Relaxed surfaces of Sr2Sb (I4/mmm)

Miller indices refer to the conventional cell with roughly a = 5.0 Å, c = 17.9 Å. A slab's termination, or an adsorbate's site, needn't be the most stable one. Unless it was free, the lattice is the bulk crystal's, which may come from another functional.

A (110) slab with N added as an adsorbate (1 N, 4 Sb and 8 Sr atoms), relaxed in RPBE with the first 7 atoms held:
13
Lattice="7.2785 0 0 -3.6393 9.0109 0 0 0 22.6785" pbc="T T F"
Sr 2.884 0 6.473
Sb 3.657 2.491 8.44
Sr 0.002 3.166 8.397
Sr 3.641 5.845 8.397
Sb 0.017 6.52 8.44
Sr 1.82 0 10.089
Sr 5.459 0 10.089
Sb -0.089 2.546 11.691
Sb 3.551 6.468 11.688
N 3.841 0.003 11.836
Sr 3.514 2.785 11.785
Sr -0.126 6.224 11.784
Sr 5.721 0.001 13.37

A (110) slab (4 Sb and 8 Sr atoms), relaxed in RPBE with the first 7 atoms held:
12
Lattice="7.2785 0 0 -3.6393 9.0109 0 0 0 22.6785" pbc="T T F"
Sr 2.884 0 6.473
Sb 3.657 2.491 8.44
Sr 0.002 3.166 8.397
Sr 3.641 5.845 8.397
Sb 0.017 6.52 8.44
Sr 1.82 0 10.089
Sr 5.459 0 10.089
Sb 0.021 2.487 11.738
Sb 3.66 6.524 11.738
Sr 3.625 3.169 11.779
Sr -0.015 5.842 11.779
Sr 6.504 0 13.704
